Relaxed surfaces of MoMgGaTa9 (P3c1)

Miller indices refer to the conventional cell with roughly a = 7.4 Å, c = 9.0 Å. A slab's termination, or an adsorbate's site, needn't be the most stable one. Unless it was free, the lattice is the bulk crystal's, which may come from another functional.

A (10-10) slab (4 Ga, 4 Mg, 4 Mo and 36 Ta atoms), relaxed in r2SCAN with the first 16 atoms held:
48
Lattice="7.3656 0 0 0 9.0138 0 0 0 26.5626" pbc="T T F"
Ta 4.572 2.282 11.634
Ta 2.793 6.789 11.634
Mg 0 1.492 12.187
Ta 1.9 3.744 12.193
Mg 0 5.999 12.187
Ta 5.466 8.251 12.193
Ta 2.794 0.733 12.734
Ta 4.572 5.24 12.734
Ta 6.411 3.744 13.829
Ta 0.955 8.251 13.829
Ta 5.495 0.733 14.333
Ga 3.683 2.988 14.313
Ta 1.871 5.24 14.333
Ga 3.683 7.495 14.313
Ta 0.918 2.282 14.882
Ta 6.447 6.789 14.882
Ta 2.569 3.994 7.71
Ta 4.797 8.501 7.71
Ta 2.052 0.541 8.013
Ga 7.307 2.978 8.035
Ta 5.314 5.048 8.013
Ga 0.058 7.485 8.035
Ta 4.482 2.281 8.55
Ta 2.884 6.788 8.55
Ta 6.474 0.759 9.49
Ta 0.892 5.266 9.49
Ta 1.836 2.266 10.003
Ta 5.53 6.772 10.003
Mo 3.713 0.029 10.108
Mo 3.652 4.536 10.108
Ta 6.381 3.774 10.563
Ta 0.985 8.281 10.563
Ta 2.747 0.794 15.968
Ta 4.618 5.301 15.968
Mo 7.351 0.02 16.337
Mo 0.014 4.527 16.337
Ta 5.45 2.253 16.482
Ta 1.916 6.76 16.482
Ta 2.775 3.723 16.932
Ta 4.591 8.23 16.932
Ta 0.728 2.266 17.898
Ta 6.638 6.773 17.898
Ta 5.8 3.998 18.434
Ta 1.566 8.505 18.434
Ta 6.253 0.491 18.731
Ta 1.112 4.998 18.731
Mg 3.555 1.727 18.869
Mg 3.811 6.234 18.869

A (0001) slab (4 Ga, 4 Mg, 4 Mo and 36 Ta atoms), relaxed in r2SCAN with the first 24 atoms held:
48
Lattice="7.3656 0 0 -3.6828 6.3788 0 0 0 32.1377" pbc="T T F"
Ta 1.808 0.017 11.957
Ta 6.447 1.557 11.957
Ta 2.793 4.805 11.957
Ga 3.683 2.126 12.663
Ta 0.955 2.61 13.419
Ta -1.9 4.247 13.419
Ta 0.945 5.901 13.419
Mo 0 0 14.212
Ta 2.76 0.567 14.915
Ta 5.495 2.106 14.915
Ta 2.794 3.705 14.915
Mg 0 4.253 15.674
Ta 5.558 0.017 16.464
Ta 0.918 1.557 16.464
Ta 4.572 4.805 16.464
Ga 3.683 2.126 17.17
Ta -0.955 2.61 17.925
Ta 1.9 4.247 17.925
Ta -0.945 5.901 17.925
Mo 0 0 18.718
Ta 4.606 0.567 19.422
Ta 1.871 2.106 19.422
Ta 4.572 3.705 19.422
Mg 0 4.253 20.181
Ta 5.699 0.314 7.714
Ta 1.105 1.286 7.714
Ta 4.244 4.779 7.714
Ga 3.683 2.126 8.234
Ta -0.847 2.712 8.896
Ta 1.757 4.29 8.896
Ta -0.911 5.756 8.896
Mo 0 0 9.774
Ta 4.579 0.549 10.431
Ta 1.869 2.139 10.431
Ta 4.6 3.691 10.431
Mg 0 4.253 11.21
Ta 1.819 0.022 21.021
Ta 6.437 1.564 21.021
Ta 2.792 4.792 21.021
Ga 3.683 2.126 21.586
Ta 1.014 2.688 22.441
Ta -1.862 4.157 22.441
Ta 0.848 5.913 22.441
Mo 0 0 23.237
Ta 2.576 0.812 23.772
Ta 5.375 1.825 23.772
Ta 3.098 3.742 23.772
Mg 0 4.253 24.733

A (10-11) slab (4 Ga, 4 Mg, 4 Mo and 36 Ta atoms), relaxed in r2SCAN with the first 21 atoms held:
48
Lattice="7.3656 0 0 3.6828 11.0426 0 0 0 25.3107" pbc="T T F"
Ta 0.923 0.92 11.31
Ga 7.366 3.662 11.34
Mg 3.683 7.348 11.343
Ta 8.255 8.311 11.349
Ta 10.104 10.138 11.299
Mo 3.683 0.019 11.367
Ta 2.764 2.757 11.396
Ta 4.638 4.558 11.381
Ta 6.477 6.412 11.352
Ta 5.582 9.182 12.649
Ta 5.491 1.867 12.654
Ta 9.177 5.488 12.657
Ta 0.945 2.774 13.902
Ta 6.443 4.599 13.913
Ga 7.366 7.341 13.943
Mg 3.683 11.026 13.947
Ta 2.793 0.948 13.952
Mo 3.683 3.697 13.97
Ta 4.601 6.435 14
Ta 10.093 8.237 13.985
Ta 8.254 10.091 13.955
Ta 5.866 9.013 7.564
Mg 3.625 3.708 8.47
Mo 7.467 7.373 8.712
Ga 3.716 10.991 8.728
Ta 2.885 8.337 8.801
Ta 2.698 0.815 8.947
Ta 8.196 2.63 8.94
Ta 6.481 4.58 8.937
Ta 4.79 6.569 8.902
Ta 8.305 10.087 8.902
Ta 5.543 1.851 9.922
Ta 9.055 5.59 9.892
Ta 5.541 9.191 10.061
Ta 9.173 5.561 15.3
Ta 5.547 9.209 15.277
Ta 5.424 1.855 15.392
Ta 1.052 0.779 16.422
Ta 2.819 2.695 16.37
Ta 4.461 4.758 16.406
Ta 8.25 8.32 16.415
Ta 6.446 6.496 16.496
Ta 10.214 10.096 16.492
Mo 3.705 7.486 16.609
Ga 7.412 11.015 16.578
Mg 7.348 3.664 16.863
Ta 9.288 6.048 17.8
Ta 5.531 9.091 17.773

A (02-21) slab (8 Ga, 8 Mg, 8 Mo and 72 Ta atoms), relaxed in r2SCAN with the first 33 atoms held:
96
Lattice="7.3656 0 0 -3.6828 19.1229 0 0 0 26.923" pbc="T T F"
Ta 5.491 0.025 11.91
Ta 0.945 1.568 11.889
Ta 4.572 4.804 11.906
Ta 1.9 6.368 11.945
Ta -2.76 17.504 11.908
Ta 4.572 7.96 11.956
Ta 0.955 11.163 11.984
Ta -1.871 12.742 11.96
Ta 0.918 14.385 11.961
Mg 0 4.244 12.691
Ga 3.683 10.612 12.693
Mo 0 17.03 12.677
Ta 2.793 0.555 13.41
Ta 5.466 2.12 13.448
Ta 2.76 13.255 13.411
Ta -1.808 14.899 13.413
Ta 2.738 16.442 13.392
Ta 2.794 3.711 13.46
Ta -0.955 6.914 13.488
Ta 1.871 8.493 13.463
Ta -0.918 10.136 13.465
Ga 3.683 6.363 14.196
Mo 0 12.781 14.181
Mg 3.683 19.118 14.194
Ta 4.606 9.006 14.915
Ta 1.808 10.65 14.917
Ta 4.627 12.193 14.896
Ta 0.889 15.43 14.913
Ta 0.955 2.665 14.991
Ta 5.495 4.244 14.967
Ta 0.918 5.888 14.968
Ta -1.783 16.994 14.952
Ta 0.889 18.585 14.963
Ta 2.568 5.181 7.685
Ta 5.308 6.12 7.676
Ta 3.092 8.071 7.659
Mg -0.024 16.964 8.168
Ga -0.036 4.249 8.253
Mo 3.509 10.661 8.489
Ta 0.906 7.04 8.89
Ta 0.783 9.958 8.906
Ta 2.045 1.926 9.049
Ta 4.474 3.765 9.005
Ta 5.55 8.417 9.011
Ta 4.786 0.807 9.123
Ta 4.685 13.673 9.073
Ta 2.095 14.673 9.109
Ta -3.147 16.473 9.126
Mg 0.021 12.72 9.575
Ga 0.025 0.025 9.771
Mo 3.637 6.425 9.791
Ta 6.453 2.655 10.403
Ta 1.823 4.231 10.369
Ta -0.961 5.845 10.39
Ta 2.707 9.092 10.448
Ta -1.9 10.619 10.396
Ta 2.874 12.248 10.464
Ta -1.029 15.463 10.479
Ta 1.839 16.931 10.487
Ta -0.855 18.646 10.469
Mo 3.695 2.17 11.22
Mg -0.01 8.495 11.236
Ga 3.681 14.877 11.318
Mo 0.003 8.496 15.61
Mg 3.674 14.898 15.632
Ga 3.682 2.145 15.672
Ta 2.72 7.907 16.366
Ta -0.819 11.185 16.385
Ta 1.846 12.809 16.405
Ta 6.427 1.582 16.464
Ta 2.765 4.832 16.54
Ta 5.467 6.374 16.5
Ta -0.97 14.413 16.478
Ta -1.793 19.113 16.501
Ta 2.709 17.545 16.556
Mo -0.032 4.198 17.056
Ga -0.002 17.034 17.075
Mg 3.738 10.608 17.255
Ta 0.748 6.849 17.817
Ta -1.51 8.664 17.776
Ta 1.024 9.843 17.759
Ta 4.473 0.531 17.945
Ta 1.874 2.176 17.896
Ta 4.453 13.344 17.861
Ta 1.839 15.02 17.875
Ta -2.656 16.364 17.883
Ta 4.592 3.569 17.999
Ga -0.022 12.778 18.487
Mo 3.646 19.091 18.614
Mg 3.612 6.724 18.902
Ta 1.614 4.469 19.192
Ta 6.279 5.375 19.171
Ta -0.533 15.457 19.217
Ta 6.743 2.504 19.253
Ta 1.576 17.303 19.293
Ta -1.131 18.296 19.258
